Relaxed structures: I-42d CuAlSe2(110) on I-42d CuGaS2(110)

1 cell of CuAlSe2(110) on 1 of CuGaS2(110), with [1-11] along [1-11]; the film is strained by −4.8% and −5.0% in the plane and +4.5% along its normal. The learned potential PET-MAD placed the film on the substrate, for up to three pairs of terminations. DFT then relaxed up to 6 Å on each side of the interface, with the rest of the substrate held and the rest of the film rigid, and the same atoms of each slab alone.

The interface (12 Al, 24 Cu, 12 Ga, 24 S and 24 Se atoms), relaxed in r2SCAN+rVV10:
96
Lattice="6.4373 0 0 -2.0646 6.0972 0 0 0 60.48" pbc="T T F"
S 3.248 2.337 7.226
S -1.048 5.406 7.55
Ga 2.928 0.373 8.071
Cu 5.068 3.237 8.079
Cu 2.353 2.87 9.247
S 2.195 5.25 9.425
Ga 4.312 6.092 9.423
S 0.088 2.283 9.458
S 3.263 2.287 11.292
Ga -1.013 3.061 11.302
S -1.018 5.346 11.309
Cu 1.143 6.093 11.287
Cu 0 0 13.178
S 0.029 2.285 13.18
Ga 2.186 3.049 13.178
S 2.218 5.337 13.176
Ga 3.219 0 15.054
S 3.25 2.288 15.056
Cu -1.032 3.049 15.054
S -1.003 5.334 15.052
Ga 0 0 16.93
S 0.031 2.288 16.928
Cu 2.186 3.049 16.93
S 2.216 5.334 16.931
Cu 3.219 0 18.805
S 3.248 2.285 18.804
Ga -1.032 3.049 18.805
S -1.001 5.337 18.807
Cu 0 0 20.681
S 0.029 2.285 20.683
Ga 2.186 3.049 20.681
S 2.218 5.337 20.679
Ga 3.219 0 22.557
S 3.25 2.288 22.559
Cu -1.032 3.049 22.557
S -1.003 5.334 22.555
Ga 6.433 0.005 24.425
S 0.033 2.29 24.424
Cu 2.184 3.057 24.423
S 2.213 5.339 24.437
Cu 3.208 0.016 26.304
S 3.251 2.292 26.289
Ga 5.401 3.057 26.295
S -1.004 5.341 26.298
Cu 6.365 0.018 28.098
S 0.037 2.276 28.155
Ga 2.183 3.049 28.161
S 2.176 5.331 28.194
Cu -0.897 2.981 30.051
Se -1.049 5.352 30.134
Al 1.202 6.038 30.107
Se 3.271 2.296 30.153
Se -0.011 2.307 32.189
Cu 2.258 2.96 32.191
Se 2.177 5.325 32.161
Al -2.025 6.054 32.187
Al -0.996 3.008 34.241
Se -1.036 5.355 34.233
Cu 1.229 6.022 34.232
Se 3.208 2.284 34.266
Se -0.015 2.291 36.289
Al 2.217 3.008 36.303
Se 2.177 5.351 36.32
Cu -2.005 6.034 36.302
Se 3.211 2.304 38.348
Cu -0.97 2.987 38.363
Se -1.048 5.341 38.379
Al 1.184 6.057 38.365
Se -0.009 2.302 40.441
Cu 2.245 2.986 40.422
Se 2.171 5.34 40.409
Al -2.034 6.056 40.423
Se 3.203 2.292 42.499
Al -1.002 3.009 42.485
Se -1.04 5.352 42.468
Cu 1.216 6.036 42.483
Se -0.015 2.291 44.529
Al 2.217 3.008 44.544
Cu -2.005 6.034 44.543
Se 2.177 5.351 44.561
Se 3.211 2.304 46.589
Cu -0.97 2.987 46.603
Se -1.048 5.341 46.62
Al 1.184 6.057 46.605
Cu 2.228 3.004 48.634
Al -2.029 6.08 48.64
Se -0.037 2.32 48.677
Se 2.165 5.372 48.692
Se -0.95 5.353 50.617
Se 3.139 2.205 50.686
Al 5.353 2.992 50.735
Cu 1.411 5.865 51.028
Cu 5.999 0.145 52.08
Al 1.833 3.484 52.182
Se -0.137 2.396 52.81
Se 2.139 5.447 53.273

The strained slab of I-42d CuAlSe2(110) alone (12 Al, 12 Cu and 24 Se atoms), relaxed in r2SCAN+rVV10:
48
Lattice="6.4373 0 0 -2.0646 6.0972 0 0 0 38.4" pbc="T T F"
Se 3.182 2.406 7.345
Se -1.154 5.447 7.834
Al 2.881 0.451 8.462
Cu 4.969 3.196 8.558
Cu 2.441 2.823 9.588
Al 4.324 6.034 9.91
Se 0.08 2.301 10.027
Se 2.109 5.244 9.953
Se 3.186 2.326 11.949
Al -1.003 3.032 12.011
Se -1.073 5.375 11.97
Cu 1.198 6.055 12.008
Se -0.022 2.292 14.033
Al 2.21 3.008 14.048
Cu -2.012 6.035 14.047
Se 2.17 5.351 14.065
Se 3.204 2.304 16.093
Cu -0.977 2.988 16.107
Se -1.054 5.341 16.123
Al 1.177 6.058 16.109
Se -0.016 2.302 18.185
Cu 2.239 2.986 18.167
Se 2.164 5.34 18.153
Al -2.041 6.057 18.168
Se 3.197 2.293 20.244
Al -1.009 3.009 20.229
Se -1.047 5.353 20.213
Cu 1.21 6.036 20.227
Se -0.022 2.292 22.274
Al 2.21 3.008 22.288
Se 2.17 5.351 22.305
Cu -2.012 6.035 22.287
Se 3.204 2.304 24.333
Cu -0.977 2.988 24.347
Al 1.177 6.058 24.35
Se -1.054 5.341 24.364
Se -0.044 2.32 26.422
Cu 2.221 3.005 26.378
Se 2.158 5.372 26.437
Al -2.036 6.08 26.384
Se 3.133 2.206 28.43
Se -0.957 5.354 28.362
Al 5.346 2.993 28.479
Cu 1.404 5.866 28.773
Cu 5.992 0.146 29.824
Al 1.826 3.484 29.926
Se -0.143 2.396 30.554
Se 2.133 5.447 31.017
